Relaxed structures: Fm-3m Xe(100) on R-3m SrCN2(01-12)

6 cells of Xe(100) on 5 of SrCN2(01-12), with [01-3] along [4-3-11]; the film is strained by +2.1% and −4.7% in the plane and +2.4% along its normal. The learned potential PET-MAD placed the film on the substrate, for up to three pairs of terminations. DFT then relaxed up to 6 Å on each side of the interface, with the rest of the substrate held and the rest of the film rigid, and the same atoms of each slab alone.

The interface (C30N60Sr30Xe36), relaxed in r2SCAN+rVV10:
156
Lattice="-7.9044 5.533 0 -3.9522 -11.066 0 0 0 50.4" pbc="T T F"
N -3.95 -8.764 7.489
N -7.903 -3.231 7.489
N -3.95 -3.231 7.489
N -7.903 2.302 7.489
N -3.95 2.302 7.489
C -3.95 -9.93 7.842
C -7.902 -4.397 7.842
C -3.95 -4.397 7.842
C -7.902 1.136 7.842
C -3.95 1.136 7.842
Sr -5.925 -7.223 7.886
Sr -9.877 -1.69 7.886
Sr -5.925 -1.69 7.886
Sr -1.973 -1.69 7.886
Sr -5.925 3.843 7.886
N -7.901 -5.575 8.225
N -3.949 -5.575 8.225
N -7.901 -0.042 8.225
N -3.949 -0.042 8.225
N -7.901 5.491 8.225
N -5.929 -7.31 10.449
N -9.881 -1.777 10.449
N -5.929 -1.777 10.449
N -1.977 -1.777 10.449
N -5.929 3.756 10.449
C -5.929 -8.441 10.925
Sr -7.904 -5.67 10.886
Sr -3.952 -5.67 10.886
C -9.882 -2.908 10.925
C -5.929 -2.908 10.925
C -1.977 -2.908 10.925
Sr -7.904 -0.137 10.886
Sr -3.952 -0.137 10.886
C -5.929 2.625 10.925
Sr -7.904 5.396 10.886
N -5.929 -9.57 11.405
N -9.881 -4.037 11.405
N -5.929 -4.037 11.405
N -1.977 -4.037 11.405
N -5.929 1.496 11.405
N -7.904 -5.878 13.518
N -3.952 -5.878 13.518
N -7.904 -0.345 13.518
N -3.952 -0.345 13.518
N -7.904 5.188 13.518
C -7.904 -7.001 14.027
C -3.952 -7.001 14.027
Sr -9.88 -4.234 14.027
Sr -5.928 -4.234 14.027
Sr -1.976 -4.234 14.027
C -7.904 -1.468 14.027
C -3.952 -1.468 14.027
Sr -5.928 1.299 14.027
Sr -1.976 1.298 14.027
C -7.904 4.065 14.027
N -7.904 -8.124 14.535
N -3.952 -8.124 14.535
N -7.904 -2.591 14.535
N -3.952 -2.591 14.535
N -7.904 2.942 14.535
N -9.88 -4.467 16.636
N -5.928 -4.467 16.636
N -1.976 -4.467 16.636
N -5.928 1.066 16.636
N -1.976 1.066 16.636
Sr -3.952 -8.356 17.145
C -9.88 -5.59 17.145
C -5.928 -5.589 17.145
Sr -7.904 -2.823 17.145
Sr -3.952 -2.823 17.145
C -9.88 -0.057 17.145
C -5.928 -0.056 17.145
C -1.976 -0.056 17.145
Sr -7.904 2.71 17.145
Sr -3.952 2.71 17.145
N -9.88 -6.712 17.653
N -5.928 -6.712 17.653
N -9.88 -1.179 17.653
N -5.928 -1.179 17.653
N -1.976 -1.179 17.653
N -3.948 -8.574 19.76
N -7.91 -3.029 19.755
N -3.954 -3.035 19.756
N -7.909 2.496 19.758
N -3.95 2.494 19.755
C -3.948 -9.708 20.232
C -7.906 -4.168 20.217
C -3.955 -4.166 20.234
C -7.907 1.365 20.239
C -3.954 1.361 20.229
Sr -5.924 -6.947 20.272
Sr -9.883 -1.404 20.278
Sr -5.932 -1.408 20.27
Sr -1.979 -1.408 20.276
Sr -5.927 4.118 20.271
N -3.949 -10.843 20.705
N -7.901 -5.305 20.682
N -3.956 -5.298 20.716
N -7.905 0.234 20.722
N -3.959 0.228 20.706
N -5.929 -6.969 22.924
N -9.886 -1.458 22.936
N -5.928 -1.47 22.91
N -1.986 -1.472 22.939
N -5.92 4.059 22.925
C -5.927 -8.168 23.237
Sr -7.906 -5.343 23.245
Sr -3.954 -10.913 23.27
Sr -3.957 -5.349 23.282
C -1.976 -2.657 23.3
C -9.893 -2.649 23.272
C -5.933 -2.645 23.303
Sr -7.898 0.166 23.285
Sr -3.955 0.17 23.267
C -5.918 2.879 23.303
N -5.925 -9.352 23.53
N -9.898 -3.825 23.599
N -1.965 -3.827 23.648
N -5.938 -3.806 23.681
N -5.921 1.714 23.67
Xe -7.89 3.2 26.533
Xe -5.951 -0.598 26.723
Xe -7.904 -6.154 26.773
Xe -3.938 -4.251 26.919
Xe -9.88 -2.384 26.915
Xe -2.004 1.241 27.064
Xe -10.863 -5.216 30.029
Xe -6.922 -3.337 29.98
Xe -2.992 -1.521 30.035
Xe -8.868 0.382 30.007
Xe -4.971 2.178 30.011
Xe -4.916 -7.016 30.051
Xe -7.903 -6.107 33.143
Xe -3.951 -4.262 33.143
Xe -9.879 -2.418 33.143
Xe -5.927 -0.574 33.143
Xe -1.975 1.271 33.143
Xe -7.903 3.115 33.143
Xe -4.939 -7.029 36.277
Xe -10.867 -5.184 36.277
Xe -6.915 -3.34 36.277
Xe -2.963 -1.496 36.277
Xe -8.891 0.349 36.277
Xe -4.939 2.193 36.277
Xe -7.914 -6.106 39.482
Xe -3.962 -4.262 39.482
Xe -9.89 -2.418 39.482
Xe -5.938 -0.573 39.482
Xe -1.986 1.271 39.482
Xe -7.914 3.116 39.482
Xe -4.937 -7.031 42.71
Xe -10.865 -5.187 42.71
Xe -6.913 -3.342 42.71
Xe -2.961 -1.498 42.71
Xe -8.889 0.346 42.71
Xe -4.937 2.191 42.71

The strained slab of Fm-3m Xe(100) alone (Xe36), relaxed in r2SCAN+rVV10:
36
Lattice="-7.9044 5.533 0 -3.9522 -11.066 0 0 0 30.24" pbc="T T F"
Xe -7.905 -6.11 7.13
Xe -3.953 -4.264 7.121
Xe -9.883 -2.423 7.126
Xe -5.93 -0.576 7.124
Xe -1.978 1.268 7.119
Xe -7.903 3.114 7.122
Xe -4.943 -7.028 10.351
Xe -10.871 -5.184 10.354
Xe -6.917 -3.337 10.354
Xe -2.965 -1.494 10.352
Xe -8.895 0.351 10.351
Xe -4.943 2.194 10.354
Xe -7.901 -6.102 13.554
Xe -3.949 -4.257 13.554
Xe -9.877 -2.413 13.554
Xe -5.925 -0.569 13.554
Xe -1.973 1.276 13.554
Xe -7.901 3.12 13.554
Xe -4.937 -7.024 16.687
Xe -10.865 -5.179 16.687
Xe -6.913 -3.335 16.687
Xe -2.961 -1.491 16.687
Xe -8.889 0.354 16.687
Xe -4.937 2.198 16.687
Xe -7.912 -6.101 19.893
Xe -3.96 -4.257 19.893
Xe -9.888 -2.412 19.893
Xe -5.936 -0.568 19.893
Xe -1.984 1.276 19.893
Xe -7.912 3.121 19.893
Xe -4.935 -7.026 23.121
Xe -10.863 -5.182 23.121
Xe -6.911 -3.337 23.121
Xe -2.959 -1.493 23.121
Xe -8.887 0.351 23.121
Xe -4.935 2.196 23.121
